Relaxed structures from a DFT study of an O vacancy near the interface of GeO2 on Ge(001)

They can include metastable forms and reference structures, such as a clean host or a free molecule. Learned potentials proposed many of the starting structures, and made any amorphous part.

A reaction's end (Ge124H8O63), relaxed in r2SCAN:
195
Lattice="11.3532 0 0 0 11.3532 0 0.4811 -0.3806 28.5721" pbc="T T T"
O 5.055 4.786 0.118
H 4.37 9.285 0.067
O 5.778 0.587 0.597
O 3.175 2.835 0.831
O 8.583 8.244 0.802
H 11.16 5.428 1.024
Ge 7.206 1.382 1.323
Ge 2.038 7.447 1.295
Ge 9.763 9.496 1.314
Ge 1.981 1.659 1.444
Ge 4.298 4.029 1.528
Ge 10.198 4.362 1.542
Ge 3.88 9.175 1.491
Ge 7.471 7.12 1.68
Ge 0.21 8.423 2.658
Ge 3.076 11.19 2.705
Ge 8.617 11.211 2.655
Ge 0.205 2.761 2.769
Ge 2.968 5.649 2.751
Ge 5.932 2.802 2.853
Ge 5.755 8.369 2.868
Ge 8.772 5.608 3.04
Ge 10.096 1.276 4.097
Ge 4.513 1.264 4.168
Ge 1.584 4.211 4.2
Ge 1.549 9.896 4.153
Ge 7.214 9.874 4.178
Ge 7.289 4.183 4.33
Ge 4.423 6.92 4.286
Ge 10.249 7.064 4.271
Ge 3.058 2.743 5.54
Ge 8.745 2.708 5.611
Ge 2.994 8.442 5.585
Ge 8.715 8.478 5.572
Ge 0.147 11.274 5.598
Ge 0.242 5.606 5.688
Ge 5.85 5.567 5.724
Ge 5.889 11.273 5.667
Ge 1.612 1.352 6.974
Ge 10.148 4.159 7.034
Ge 7.319 7.049 7.018
Ge 4.441 9.839 7.021
Ge 7.326 1.326 7.065
Ge 4.437 4.118 7.076
Ge 1.649 7.023 7.08
Ge 10.108 9.862 7.051
Ge 3.029 -0.068 8.4
Ge 0.234 2.76 8.442
Ge 8.725 5.607 8.416
Ge 5.893 8.447 8.444
Ge 8.726 -0.078 8.499
Ge 5.897 2.734 8.471
Ge 3.059 5.589 8.49
Ge 0.193 8.431 8.455
Ge 7.322 4.2 9.839
Ge 1.646 9.855 9.829
Ge 4.445 1.321 9.856
Ge 10.185 1.343 9.876
Ge 1.629 4.168 9.902
Ge 4.514 7.011 9.878
Ge 10.132 7 9.876
Ge 7.287 9.862 9.905
Ge 8.772 2.817 11.238
Ge 3.092 8.467 11.25
Ge 0.262 -0.098 11.264
Ge 5.833 -0.077 11.304
Ge 3.077 2.752 11.306
Ge 0.207 5.595 11.306
Ge 5.916 5.579 11.293
Ge 8.715 8.422 11.296
Ge 7.278 1.442 12.582
Ge 1.69 7.036 12.641
Ge 1.689 1.284 12.709
Ge 4.496 4.186 12.735
Ge 7.299 6.998 12.729
Ge 10.194 9.839 12.661
Ge 10.161 4.174 12.754
Ge 4.441 9.86 12.779
Ge 8.705 0 13.874
Ge 0.283 2.697 14.088
Ge 3.07 5.632 14.109
Ge 0.319 8.431 14.084
Ge 5.941 2.792 14.156
Ge 8.746 5.632 14.164
Ge 5.845 8.389 14.153
Ge 3.056 -0.07 14.272
Ge 7.4 9.883 15.283
Ge 10.117 1.276 15.386
Ge 1.711 4.133 15.477
Ge 10.301 6.981 15.503
Ge 4.625 1.308 15.627
Ge 7.31 4.259 15.631
Ge 4.363 7.056 15.672
Ge 1.582 9.842 15.7
Ge 9.25 8.92 16.511
Ge 10.912 10.784 16.749
Ge 9.008 2.929 16.785
Ge 6.106 -0.21 16.866
Ge 3.448 3.076 16.89
Ge 11.444 5.282 16.873
Ge 5.75 5.573 17.08
Ge 2.942 8.454 17.224
O 10.175 4.13 17.328
O 4.534 4.332 17.576
H 6.981 0.604 17.817
O 8.467 8.53 18.063
H 0.713 5.629 18.2
O 8.542 2.169 18.329
O 2.636 2.347 18.296
Ge 4.766 9.685 18.274
O 10.785 0.118 18.387
O 2.111 7.461 18.481
O 4.082 11.014 19.228
Ge 6.399 6.952 19.312
O 10.802 7.316 19.315
O 5.609 8.544 19.354
O 6.729 3.861 19.489
Ge 9.259 8.132 19.583
O 1.108 9.661 19.554
Ge 8.256 3.011 19.819
Ge 1.053 7.917 19.873
Ge 11.045 10.632 19.901
Ge 2.559 2.775 19.978
O 9.578 4.064 20.229
O 7.96 7.131 20.202
O 1.056 3.601 20.257
O 3.767 4.008 20.31
H 2.715 5.569 20.438
O 9.654 9.653 20.388
Ge 5.456 4.338 20.622
O 5.476 6.081 20.607
O 2.55 6.446 20.835
H 3.442 6.833 20.834
Ge 3.99 0.138 20.883
O 11.413 0.568 20.99
O 2.777 1.387 20.998
O 8.02 1.907 21.151
Ge 10.992 3.899 21.243
O 5.567 0.72 21.35
O 0.773 8.096 21.638
O 3.553 10.111 21.84
O 11.145 5.47 21.914
Ge 6.556 1.927 22.113
O 5.874 3.551 22.129
O 10.755 2.753 22.529
Ge 11.176 1.058 22.638
O 5.652 8.323 22.611
Ge 11.683 6.859 22.789
Ge 4.432 9.464 23.198
O 9.92 0.068 23.282
O 3.332 2.773 23.534
O 10.249 7.48 23.614
O 1.203 0.928 23.712
O 6.95 1.554 23.754
O 7.588 6.299 23.818
H 3.806 3.54 23.88
O 1.579 6.377 23.932
Ge 6.037 7.12 23.852
O 4.56 6.126 23.983
O 3.208 8.66 24.145
O 5.016 10.832 24.114
Ge 2.051 2.195 24.569
Ge 3.097 6.972 24.578
Ge 6.531 0.123 24.66
Ge 9.139 6.644 24.675
O 7.876 10.358 24.677
Ge 9.483 -0.286 24.942
O 0.999 3.551 24.89
O 9.993 5.181 25.123
O 5.965 8.215 25.229
O 10.479 9.763 25.526
H 9.475 0.926 25.85
O 2.786 1.486 25.989
Ge 11.23 4.29 25.99
O 8.68 7.602 26.08
O 6.357 0.709 26.3
O 3.04 6.732 26.309
O 1.685 10.167 26.507
Ge 7.045 8.02 26.579
O 10.396 2.978 26.814
Ge 11.494 9.446 26.89
O 11.754 7.726 26.956
Ge 2.632 0.149 27.085
O 0.831 5.105 27.219
O 6.348 6.628 27.361
Ge 1.696 6.633 27.455
O 6.897 9.489 27.514
O 4.172 10.776 27.495
Ge 5.911 10.962 27.573
O 8.163 4.399 27.652
Ge 9.365 3.234 28.223
O 10.762 9.95 28.403
O 1.768 0.683 28.509
O 8.576 1.678 28.516
Ge 6.969 5.414 28.47

A reaction's end (Ge124H8O63), relaxed in r2SCAN:
195
Lattice="11.3532 0 0 0 11.3532 0 0.4811 -0.3806 28.5721" pbc="T T T"
O 4.972 4.857 0.111
H 4.332 9.287 0.083
O 5.908 0.387 0.557
O 3.138 2.837 0.836
O 8.555 8.279 0.793
H 11.111 5.441 1.011
Ge 7.221 1.34 1.302
Ge 2.042 7.444 1.323
Ge 9.753 9.5 1.324
Ge 1.941 1.675 1.479
Ge 4.265 4.041 1.517
Ge 10.149 4.38 1.545
Ge 3.847 9.197 1.512
Ge 7.402 7.149 1.595
Ge 0.18 8.404 2.661
Ge 3.023 11.197 2.733
Ge 8.612 11.209 2.683
Ge 0.155 2.783 2.783
Ge 5.896 2.77 2.805
Ge 2.943 5.642 2.778
Ge 5.719 8.375 2.866
Ge 8.682 5.628 2.996
Ge 10.062 1.286 4.12
Ge 4.469 1.271 4.172
Ge 1.533 4.221 4.221
Ge 1.498 9.886 4.167
Ge 7.174 9.877 4.185
Ge 7.233 4.17 4.295
Ge 4.391 6.926 4.297
Ge 10.172 7.061 4.257
Ge 3.003 2.742 5.554
Ge 8.682 2.714 5.612
Ge 2.944 8.436 5.597
Ge 8.658 8.475 5.587
Ge 0.098 11.269 5.614
Ge 5.803 5.545 5.716
Ge 0.164 5.61 5.693
Ge 5.834 11.272 5.673
Ge 1.552 1.348 6.991
Ge 10.073 4.16 7.046
Ge 7.254 7.031 7.022
Ge 4.379 9.841 7.036
Ge 7.262 1.332 7.074
Ge 4.378 4.121 7.085
Ge 1.577 7.026 7.088
Ge 10.046 9.864 7.066
Ge 2.957 -0.074 8.424
Ge 8.651 5.602 8.441
Ge 5.818 8.425 8.449
Ge 8.654 -0.078 8.509
Ge 5.825 2.731 8.489
Ge 0.154 2.752 8.451
Ge 2.985 5.584 8.495
Ge 11.478 8.434 8.475
Ge 4.368 1.32 9.876
Ge 10.099 1.345 9.9
Ge 1.55 4.161 9.901
Ge 7.236 4.2 9.87
Ge 4.42 7.013 9.9
Ge 10.058 7.001 9.892
Ge 7.217 9.838 9.899
Ge 1.566 9.858 9.868
Ge 5.747 -0.121 11.288
Ge 11.522 -0.094 11.303
Ge 2.975 2.745 11.322
Ge 8.68 2.811 11.274
Ge 5.815 5.58 11.321
Ge 11.49 5.592 11.308
Ge 8.643 8.422 11.319
Ge 2.994 8.456 11.297
Ge 7.17 1.384 12.566
Ge 1.572 7.031 12.695
Ge 7.21 7.005 12.743
Ge 10.108 9.84 12.713
Ge 1.592 1.286 12.755
Ge 4.362 4.195 12.754
Ge 10.097 4.188 12.761
Ge 4.357 9.857 12.809
Ge 8.6 -0.008 13.915
Ge 5.778 2.706 14.084
Ge 11.548 2.72 14.135
Ge 2.949 5.647 14.177
Ge 8.671 5.635 14.152
Ge 5.764 8.394 14.19
Ge 11.568 8.427 14.169
Ge 2.946 -0.099 14.311
Ge 10.032 1.271 15.408
Ge 7.198 4.145 15.418
Ge 7.29 9.897 15.352
Ge 1.587 4.155 15.582
Ge 10.146 7.018 15.588
Ge 4.462 1.31 15.665
Ge 4.304 7.048 15.72
Ge 1.556 9.784 15.806
Ge 9.126 8.978 16.644
Ge 8.834 2.923 16.74
Ge 5.723 5.423 16.832
Ge 10.875 10.808 16.779
Ge 5.977 -0.16 16.895
Ge 11.266 5.304 16.94
Ge 3.337 3.097 16.994
O 9.892 4.232 17.246
Ge 2.964 8.414 17.429
O 4.574 4.244 17.533
H 6.874 0.697 17.788
H 6.53 6.001 17.985
O 8.288 8.728 18.206
O 8.291 2.322 18.33
H 0.409 5.599 18.338
O 10.847 0.293 18.371
Ge 4.678 9.915 18.511
O 2.615 2.727 18.581
O 1.94 7.407 18.575
O 3.858 -0.032 19.259
O 10.488 7.518 19.519
O 4.849 7.069 19.555
O 1.018 9.704 19.628
Ge 0.82 7.981 19.817
Ge 9.038 8.517 19.764
Ge 8.473 3.13 19.856
O 7.148 4.312 19.91
H 4.424 6.248 19.856
O 5.744 9.441 19.857
Ge 11.083 10.858 19.905
O 10.088 3.761 20.028
Ge 2.925 3.223 20.222
O 4.239 4.414 20.402
O 9.628 10.027 20.455
Ge 6.016 7.861 20.626
O 7.789 7.76 20.714
O 1.501 4.038 20.814
Ge 4.108 0.364 20.931
O 0.362 0.68 21.003
O 8.237 1.965 21.144
Ge 5.86 4.503 21.082
O 3.21 1.827 21.225
O 5.796 0.637 21.328
Ge 11.203 3.888 21.369
O 1.201 7.575 21.48
O 6.03 6.134 21.731
O 3.552 10.368 21.901
Ge 6.802 1.811 22.123
O 10.841 5.396 22.128
O 6.04 3.368 22.373
O 5.589 8.359 22.384
O 10.862 2.713 22.605
Ge 11.399 1.058 22.68
Ge 11.719 6.737 22.79
Ge 4.429 9.536 23.15
O 10.206 -0.053 23.255
Ge 6.091 6.818 23.509
O 10.362 7.553 23.579
O 1.457 0.971 23.708
O 7.264 1.356 23.722
O 3.52 2.932 23.784
O 7.734 6.166 23.753
O 4.531 6.027 23.933
O 1.627 6.315 23.934
O 3.244 8.621 24.017
O 5.17 10.749 24.142
H 3.895 3.732 24.173
Ge 3.149 6.95 24.549
Ge 9.225 6.656 24.603
O 8.052 10.232 24.644
Ge 6.715 0.002 24.659
Ge 2.176 2.26 24.656
O 6.048 8.058 24.823
O 1.004 3.521 24.906
Ge 9.646 10.985 24.892
O 10.133 5.265 25.147
O 10.605 9.692 25.534
H 9.6 0.875 25.758
Ge 11.292 4.305 26.026
O 8.679 7.6 25.984
O 2.805 1.522 26.105
O 6.486 0.624 26.276
O 3.083 6.82 26.29
Ge 6.976 7.908 26.294
O 1.751 10.133 26.567
O 10.402 3.019 26.831
Ge 11.555 9.415 26.947
Ge 2.642 0.153 27.149
O 6.303 6.503 27.087
O 11.789 7.696 27.06
O 0.966 5.074 27.229
O 6.712 9.32 27.284
Ge 1.777 6.628 27.477
O 4.202 10.831 27.534
Ge 5.941 10.883 27.52
O 8.094 4.349 27.645
Ge 9.338 3.238 28.223
Ge 6.901 5.442 28.354
O 10.766 9.957 28.417
O 8.59 1.658 28.506
O 1.739 0.646 28.561

A reaction's end (Ge124H8O63), relaxed in HSE06:
195
Lattice="11.3532 0 0 0 11.3532 0 0.4811 -0.3806 28.5721" pbc="T T T"
O 5.024 4.847 0.147
H 4.354 9.3 0.083
O 5.817 0.553 0.58
O 8.588 8.25 0.826
O 3.172 2.842 0.859
H 11.168 5.44 1.032
Ge 7.215 1.363 1.328
Ge 2.041 7.435 1.296
Ge 9.775 9.484 1.341
Ge 1.978 1.664 1.452
Ge 4.292 4.039 1.537
Ge 10.199 4.372 1.543
Ge 3.869 9.176 1.511
Ge 7.464 7.125 1.673
Ge 0.207 8.401 2.671
Ge 3.056 11.19 2.721
Ge 8.615 11.201 2.671
Ge 0.193 2.761 2.771
Ge 5.924 2.79 2.845
Ge 2.957 5.647 2.766
Ge 5.746 8.364 2.876
Ge 8.754 5.605 3.038
Ge 10.083 1.275 4.103
Ge 4.496 1.266 4.173
Ge 1.565 4.21 4.207
Ge 1.531 9.888 4.162
Ge 7.198 9.872 4.187
Ge 7.271 4.177 4.328
Ge 4.407 6.921 4.295
Ge 10.229 7.055 4.28
Ge 3.035 2.742 5.546
Ge 8.725 2.703 5.613
Ge 2.973 8.439 5.592
Ge 8.692 8.473 5.579
Ge 0.124 11.268 5.604
Ge 0.218 5.597 5.697
Ge 5.828 5.559 5.727
Ge 5.866 11.27 5.671
Ge 1.583 1.351 6.977
Ge 10.122 4.149 7.04
Ge 7.29 7.046 7.022
Ge 4.413 9.839 7.026
Ge 7.299 1.327 7.069
Ge 4.408 4.118 7.082
Ge 1.62 7.023 7.086
Ge 10.077 9.861 7.058
Ge 2.994 -0.069 8.402
Ge 8.695 5.599 8.412
Ge 5.857 8.443 8.45
Ge 8.691 -0.079 8.505
Ge 5.864 2.731 8.475
Ge 0.202 2.751 8.454
Ge 3.022 5.585 8.495
Ge 0.157 8.429 8.459
Ge 7.29 4.2 9.837
Ge 1.603 9.86 9.832
Ge 4.402 1.323 9.858
Ge 10.143 1.34 9.891
Ge 1.595 4.164 9.912
Ge 4.467 7.013 9.884
Ge 10.093 6.992 9.872
Ge 7.245 9.864 9.909
Ge 8.727 2.819 11.249
Ge 0.218 -0.103 11.28
Ge 5.784 -0.074 11.305
Ge 3.04 2.749 11.321
Ge 5.876 5.575 11.283
Ge 11.515 5.59 11.309
Ge 8.667 8.409 11.286
Ge 3.037 8.47 11.255
Ge 7.215 1.452 12.587
Ge 1.633 7.037 12.647
Ge 1.634 1.293 12.726
Ge 4.477 4.181 12.739
Ge 7.239 7 12.722
Ge 10.146 9.808 12.654
Ge 10.118 4.176 12.765
Ge 4.382 9.869 12.779
Ge 8.638 -0.031 13.825
Ge 11.586 2.709 14.115
Ge 3.049 5.644 14.082
Ge 5.781 8.392 14.145
Ge 11.588 8.393 14.111
Ge 5.904 2.801 14.2
Ge 8.678 5.635 14.156
Ge 3.001 -0.067 14.282
Ge 10.021 1.253 15.326
Ge 7.328 9.888 15.263
Ge 1.711 4.164 15.46
Ge 10.194 6.955 15.549
Ge 4.553 1.316 15.653
Ge 7.269 4.306 15.672
Ge 4.3 7.07 15.673
Ge 1.513 9.829 15.688
Ge 9.171 8.945 16.512
Ge 8.971 2.905 16.75
Ge 10.844 10.792 16.698
Ge 11.399 5.235 16.838
Ge 6.032 -0.221 16.866
Ge 3.382 3.091 16.923
O 10.467 3.752 17.1
Ge 5.666 5.616 17.119
Ge 2.862 8.447 17.23
O 4.511 4.32 17.556
H 6.907 0.583 17.826
O 8.354 8.811 18.085
H 0.501 5.613 18.232
O 8.724 5.689 18.157
O 10.736 0.125 18.341
O 8.472 2.173 18.297
O 2.526 2.473 18.346
Ge 4.647 9.725 18.291
O 2 7.469 18.512
H 7.948 5.27 18.55
H 9.411 5.514 18.814
O 3.99 11.062 19.238
Ge 6.253 7.045 19.422
O 10.602 7.463 19.355
O 5.445 8.607 19.405
O 6.834 3.968 19.576
Ge 9.077 8.334 19.596
O 1.002 9.717 19.712
Ge 8.271 2.954 19.822
Ge 0.886 7.984 19.773
Ge 10.954 10.745 19.896
Ge 2.589 2.87 20.036
O 9.676 3.927 20.168
O 3.896 3.97 20.302
O 7.804 7.382 20.281
O 9.584 9.788 20.448
O 1.143 3.717 20.48
Ge 5.515 4.378 20.703
O 5.52 6.106 20.754
Ge 3.951 0.183 20.896
O 11.372 0.677 20.96
O 2.765 1.445 21.015
O 8.011 1.853 21.133
O 5.538 0.754 21.332
Ge 10.988 3.842 21.323
O 1.217 7.526 21.424
O 3.533 10.173 21.877
Ge 6.562 1.906 22.118
O 10.9 5.377 22.09
O 5.96 3.548 22.172
O 10.685 2.701 22.591
O 5.692 8.376 22.582
Ge 11.215 1.044 22.653
Ge 0.425 6.703 22.756
Ge 4.439 9.462 23.176
O 10.057 -0.053 23.288
O 3.384 2.821 23.589
O 10.448 7.518 23.595
O 1.28 0.959 23.667
O 6.98 1.504 23.738
O 7.71 6.398 23.702
O 1.719 6.248 23.84
Ge 6.123 7.151 23.773
H 3.887 3.544 23.976
O 4.677 6.124 23.957
O 3.246 8.603 24.11
O 5.048 10.798 24.12
Ge 3.189 6.915 24.536
Ge 2.091 2.209 24.578
Ge 9.242 6.7 24.597
Ge 6.559 0.088 24.655
O 7.922 10.354 24.656
Ge 9.525 -0.305 24.935
O 0.988 3.515 24.899
O 10.054 5.238 25.112
O 6.036 8.201 25.177
O 10.47 9.766 25.614
H 9.512 0.959 25.77
O 2.806 1.495 25.997
Ge 11.241 4.295 25.985
O 8.73 7.611 26.011
O 6.395 0.666 26.292
O 3.071 6.676 26.262
Ge 7.099 8.005 26.528
O 1.696 10.206 26.496
O 10.377 3.01 26.807
Ge 11.542 9.446 26.923
O 0.486 7.738 26.956
Ge 2.662 0.159 27.089
O 0.855 5.105 27.203
O 6.413 6.61 27.303
Ge 1.749 6.612 27.432
O 6.898 9.451 27.483
O 4.198 10.78 27.485
Ge 5.936 10.931 27.564
O 8.127 4.351 27.691
Ge 9.367 3.228 28.231
O 1.8 0.686 28.509
Ge 6.962 5.419 28.459
O 10.844 9.919 28.455
O 8.623 1.663 28.555

A reaction's end (Ge124H8O63), relaxed in HSE06:
195
Lattice="11.3532 0 0 0 11.3532 0 0.4811 -0.3806 28.5721" pbc="T T T"
O 8.145 2.006 -0.002
O 4.96 4.829 0.141
H 4.248 9.337 0.076
O 5.788 0.526 0.532
O 8.554 8.209 0.801
O 3.115 2.799 0.862
H 11.129 5.412 1.05
Ge 7.175 1.325 1.311
Ge 1.996 7.413 1.299
Ge 9.738 9.448 1.321
Ge 1.943 1.612 1.48
Ge 4.235 4.003 1.528
Ge 10.15 4.345 1.542
Ge 3.811 9.159 1.514
Ge 7.415 7.092 1.643
Ge 0.147 8.357 2.67
Ge 8.554 11.149 2.658
Ge 0.125 2.712 2.758
Ge 5.863 2.739 2.829
Ge 2.89 5.603 2.758
Ge 3 11.147 2.76
Ge 5.69 8.321 2.856
Ge 8.684 5.565 3.026
Ge 10.013 1.227 4.093
Ge 4.441 1.222 4.184
Ge 1.491 4.159 4.199
Ge 1.46 9.836 4.171
Ge 7.133 9.822 4.179
Ge 7.201 4.128 4.312
Ge 4.341 6.877 4.278
Ge 10.157 7.01 4.277
Ge 2.954 2.684 5.542
Ge 8.643 2.648 5.602
Ge 2.899 8.379 5.589
Ge 8.612 8.415 5.58
Ge 11.394 11.214 5.599
Ge 0.132 5.538 5.693
Ge 5.746 5.499 5.709
Ge 5.796 11.209 5.675
Ge 1.496 1.289 6.976
Ge 10.025 4.096 7.038
Ge 7.196 6.98 7.014
Ge 4.331 9.777 7.027
Ge 7.22 1.27 7.066
Ge 4.324 4.058 7.067
Ge 1.538 6.961 7.079
Ge 9.996 9.809 7.054
Ge 11.448 2.683 8.444
Ge 8.583 5.533 8.419
Ge 5.759 8.362 8.449
Ge 11.421 8.365 8.45
Ge 2.898 11.211 8.402
Ge 5.767 2.665 8.466
Ge 2.931 5.509 8.483
Ge 8.6 11.208 8.502
Ge 4.311 1.25 9.849
Ge 1.508 9.784 9.841
Ge 10.03 1.284 9.894
Ge 1.486 4.094 9.889
Ge 7.164 4.134 9.851
Ge 4.361 6.926 9.886
Ge 9.986 6.94 9.858
Ge 7.161 9.777 9.892
Ge 2.921 2.671 11.292
Ge 8.59 2.746 11.262
Ge 5.748 5.498 11.32
Ge 11.393 5.52 11.27
Ge 8.573 8.342 11.305
Ge 2.919 8.356 11.265
Ge 5.692 11.175 11.273
Ge 11.451 11.178 11.267
Ge 7.088 1.337 12.585
Ge 1.524 1.208 12.694
Ge 4.297 4.1 12.75
Ge 9.985 4.144 12.737
Ge 1.463 6.946 12.657
Ge 7.152 6.917 12.742
Ge 4.316 9.741 12.739
Ge 10.037 9.766 12.683
Ge 8.534 -0.084 13.888
Ge 11.445 2.655 14.032
Ge 5.702 2.642 14.143
Ge 2.825 5.538 14.114
Ge 11.454 8.331 14.144
Ge 8.583 5.574 14.209
Ge 5.714 8.31 14.175
Ge 2.884 11.119 14.177
Ge 9.972 1.231 15.343
Ge 7.26 9.817 15.348
Ge 1.426 4.058 15.508
Ge 7.11 4.104 15.528
Ge 4.339 1.118 15.579
Ge 4.168 6.957 15.614
Ge 10.044 6.99 15.657
Ge 1.49 9.713 15.674
Ge 9.13 9.041 16.705
Ge 10.918 10.82 16.701
Ge 3.064 2.799 16.838
Ge 8.801 2.833 16.75
Ge 5.41 5.265 16.822
Ge 11.182 5.241 16.933
Ge 5.919 11.106 16.859
O 4.405 3.864 17.163
O 9.801 4.186 17.258
Ge 2.883 8.37 17.272
H 6.748 0.681 17.745
H 5.675 5.785 18.216
O 11.124 0.299 18.279
O 8.456 2.087 18.333
H 0.399 5.545 18.303
O 8.467 9.259 18.349
Ge 4.674 9.679 18.384
O 2.464 2.466 18.478
O 1.969 7.382 18.509
O 7.604 6.738 18.721
H 7.69 5.787 18.898
O 4.071 11.074 19.3
O 10.607 7.728 19.429
O 5.457 8.558 19.515
O 7.221 4.164 19.633
O 1.301 9.748 19.607
Ge 8.55 2.996 19.81
Ge 0.951 8.047 19.782
Ge 9.273 8.818 19.831
Ge 11.428 10.969 19.844
Ge 2.917 3.074 20.046
O 10.12 3.71 20.015
O 4.247 4.225 19.975
Ge 6.702 7.479 20.048
O 10.007 10.229 20.538
O 1.56 3.939 20.712
Ge 5.816 4.503 20.665
Ge 4.204 0.273 20.931
O 8.019 8.27 20.906
O 0.656 0.794 20.962
O 5.985 6.202 21.041
O 3.337 1.764 21.107
O 8.244 1.998 21.199
O 5.873 0.623 21.328
Ge 11.279 3.861 21.311
O 1.24 7.62 21.449
O 3.625 10.335 21.938
O 10.956 5.399 22.027
Ge 6.743 1.93 22.085
O 5.997 3.509 22.073
Ge 11.611 1.091 22.643
O 10.966 2.706 22.567
O 5.684 8.401 22.567
Ge 0.441 6.735 22.739
O 10.49 -0.081 23.225
Ge 4.494 9.537 23.213
O 10.448 7.518 23.579
O 1.65 1.077 23.685
O 7.719 6.385 23.683
Ge 6.141 7.159 23.742
O 7.046 1.617 23.753
O 3.601 3.066 23.846
O 1.736 6.308 23.833
O 4.684 6.16 23.967
O 3.294 8.666 24.131
O 5.173 10.832 24.158
H 4.044 3.807 24.27
O 8.095 10.46 24.405
Ge 3.201 6.971 24.538
Ge 6.708 0.138 24.606
Ge 9.252 6.687 24.58
Ge 2.275 2.351 24.699
Ge 9.697 -0.244 24.781
O 1.026 3.536 24.949
O 10.07 5.219 25.073
O 6.114 8.232 25.133
H 9.662 1.062 25.551
O 10.42 9.794 25.65
Ge 11.241 4.306 25.999
O 8.751 7.563 26.016
O 2.869 1.614 26.162
O 6.591 0.604 26.282
O 3.076 6.688 26.258
O 1.662 10.308 26.408
Ge 7.116 7.956 26.517
O 10.369 3.019 26.81
O 0.529 7.791 26.906
Ge 11.554 9.494 26.908
Ge 2.706 0.161 27.087
O 0.817 5.149 27.223
O 6.39 6.55 27.237
O 4.252 10.734 27.332
Ge 1.746 6.639 27.424
O 6.911 9.385 27.493
Ge 5.983 10.887 27.505
O 8.064 4.287 27.68
Ge 9.336 3.203 28.224
Ge 6.91 5.379 28.431
O 10.861 9.897 28.465
O 1.843 0.532 28.554
